Relaxed structures from a DFT study of chain-C6 adsorbed on Si-terminated TaSi2(10-12)

They can include metastable forms and reference structures, such as a clean host or a free molecule. Learned potentials proposed many of the starting structures, and made any amorphous part.

A slab (C6Si60Ta27), relaxed in rev-vdW-DF2 with the first 45 atoms held:
93
Lattice="14.3049 0 0 -4.6427 10.6756 0 0 0 22.5" pbc="T T F"
Si 10.787 1.638 6
Si 6.519 2.264 6.038
Si -0.298 5.197 6
Si 9.74 5.822 6.038
Si 2.923 8.755 6
Si -1.344 9.381 6.038
Si 13.721 0.529 6.488
Si 2.636 4.087 6.488
Si 5.857 7.646 6.488
Ta 8.317 0.564 6.88
Si 4.068 1.101 6.86
Ta 11.538 4.123 6.88
Si 7.289 4.66 6.86
Ta 0.454 7.681 6.88
Si 10.509 8.218 6.86
Ta 0.257 3.004 7.31
Ta 3.478 6.563 7.31
Ta 6.698 10.121 7.31
Ta 1.67 0.107 7.74
Ta 4.891 3.665 7.74
Ta 8.112 7.224 7.74
Si 9.069 3.049 7.759
Si -2.015 6.607 7.759
Si 1.205 10.166 7.759
Si 12.182 1.921 8.132
Si 1.098 5.48 8.132
Si 4.319 9.038 8.132
Si 6.761 2.045 8.581
Si 2.493 2.671 8.62
Si 9.981 5.604 8.581
Si 5.714 6.229 8.62
Si -1.103 9.162 8.581
Si 8.935 9.788 8.62
Si 9.695 0.936 9.069
Si -1.389 4.494 9.069
Si 1.831 8.053 9.069
Si 0.042 1.508 9.442
Si 3.263 5.067 9.442
Si 6.483 8.625 9.442
Ta 4.291 0.971 9.461
Ta 7.512 4.53 9.461
Ta 10.733 8.088 9.461
Ta 10.536 3.411 9.891
Ta -0.548 6.97 9.891
Ta 2.672 10.528 9.891
Ta 11.93 0.52 10.301
Si 5.057 3.452 10.326
Si 8.277 7.017 10.327
Ta 4.078 7.631 10.319
Si -2.851 10.567 10.281
Ta 0.869 4.067 10.377
Si 8.178 2.331 10.696
Si 11.381 5.9 10.694
Si 0.347 9.413 10.685
Si 2.76 2.47 11.168
Si 12.766 3.081 11.191
Si 1.7 6.614 11.2
Si 4.91 10.196 11.167
Si 5.907 6.006 11.263
Si 9.134 9.614 11.291
Si 5.665 1.383 11.73
Si 8.843 4.953 11.746
Si -2.22 8.459 11.654
Ta 0.313 1.434 11.955
Ta 6.722 8.52 12.014
Ta 3.471 4.908 12.064
Si -0.746 5.545 12.121
Ta 3.359 0.204 12.249
Si 10.408 1.935 12.231
Si 2.496 9.035 12.203
Ta 6.536 3.788 12.424
Ta 9.756 7.389 12.445
Ta 7.929 0.937 12.836
Ta 11.132 4.498 12.806
Ta 0.006 8.048 12.889
Si 12.053 0.226 13.014
Si 4.356 7.384 12.967
Si 7.308 6.229 13.285
Si 4.105 2.622 13.356
Si 1.073 3.594 13.372
Si 8.893 3.321 13.628
Si 1.546 6.049 13.592
Si -2.259 6.869 13.637
Si 4.953 9.786 13.577
Si -1.282 3.026 13.714
Si -3.409 9.799 13.808
Si 1.166 10.515 13.754
C 13.376 1.187 13.913
C 1.498 1.839 14.089
C -0.489 9.798 14.122
C 0.438 0.827 14.162
C 2.875 1.333 14.212
C -1.677 10.552 14.404

A slab (C6Si60Ta27), relaxed in rev-vdW-DF2 with the first 45 atoms held:
93
Lattice="14.3049 0 0 -4.6427 10.6756 0 0 0 22.5" pbc="T T F"
Si 10.787 1.638 6
Si 6.519 2.264 6.038
Si -0.298 5.197 6
Si 9.74 5.822 6.038
Si 2.923 8.755 6
Si -1.344 9.381 6.038
Si 13.721 0.529 6.488
Si 2.636 4.087 6.488
Si 5.857 7.646 6.488
Ta 8.317 0.564 6.88
Si 4.068 1.101 6.86
Ta 11.538 4.123 6.88
Si 7.289 4.66 6.86
Ta 0.454 7.681 6.88
Si 10.509 8.218 6.86
Ta 0.257 3.004 7.31
Ta 3.478 6.563 7.31
Ta 6.698 10.121 7.31
Ta 1.67 0.107 7.74
Ta 4.891 3.665 7.74
Ta 8.112 7.224 7.74
Si 9.069 3.049 7.759
Si -2.015 6.607 7.759
Si 1.205 10.166 7.759
Si 12.182 1.921 8.132
Si 1.098 5.48 8.132
Si 4.319 9.038 8.132
Si 6.761 2.045 8.581
Si 2.493 2.671 8.62
Si 9.981 5.604 8.581
Si 5.714 6.229 8.62
Si -1.103 9.162 8.581
Si 8.935 9.788 8.62
Si 9.695 0.936 9.069
Si -1.389 4.494 9.069
Si 1.831 8.053 9.069
Si 0.042 1.508 9.442
Si 3.263 5.067 9.442
Si 6.483 8.625 9.442
Ta 4.291 0.971 9.461
Ta 7.512 4.53 9.461
Ta 10.733 8.088 9.461
Ta 10.536 3.411 9.891
Ta -0.548 6.97 9.891
Ta 2.672 10.528 9.891
Ta 11.937 0.511 10.309
Si 5.082 3.45 10.32
Ta 0.876 4.075 10.336
Si 8.271 7.013 10.327
Ta 4.08 7.636 10.305
Si -2.865 10.539 10.284
Si 8.174 2.321 10.71
Si 11.397 5.877 10.707
Si 0.323 9.419 10.713
Si 2.81 2.531 11.125
Si 12.785 3.043 11.193
Si 1.686 6.656 11.185
Si 4.911 10.203 11.185
Si 5.915 6.005 11.275
Si 9.155 9.597 11.284
Si -2.215 8.438 11.585
Si 5.624 1.362 11.755
Si 8.872 4.923 11.753
Ta 0.428 1.472 11.973
Ta 3.457 4.98 12.038
Ta 6.715 8.508 12.031
Si -0.678 5.53 12.146
Si 2.507 9.046 12.205
Ta 3.265 0.253 12.298
Si 10.433 1.885 12.271
Ta 6.541 3.784 12.428
Ta 9.775 7.369 12.436
Ta 11.171 4.427 12.827
Ta 7.883 0.924 12.864
Si 4.336 7.433 12.931
Ta -0.054 8.105 12.932
Si 12.121 0.184 13.031
Si 1.06 3.93 13.016
Si 4.135 2.803 13.285
Si 7.341 6.215 13.282
Si 8.896 3.287 13.631
Si 1.73 6.361 13.633
Si -2.242 6.741 13.618
Si 4.961 9.848 13.614
Si -1.159 2.92 13.747
C 1.729 1.413 13.821
Si -3.354 9.432 13.766
Si 0.977 10.495 13.828
C 13.565 1.047 13.918
C 0.601 0.532 14.101
C -1.463 9.594 14.124
C 3.125 1.448 14.2
C 3.828 0.176 14.467
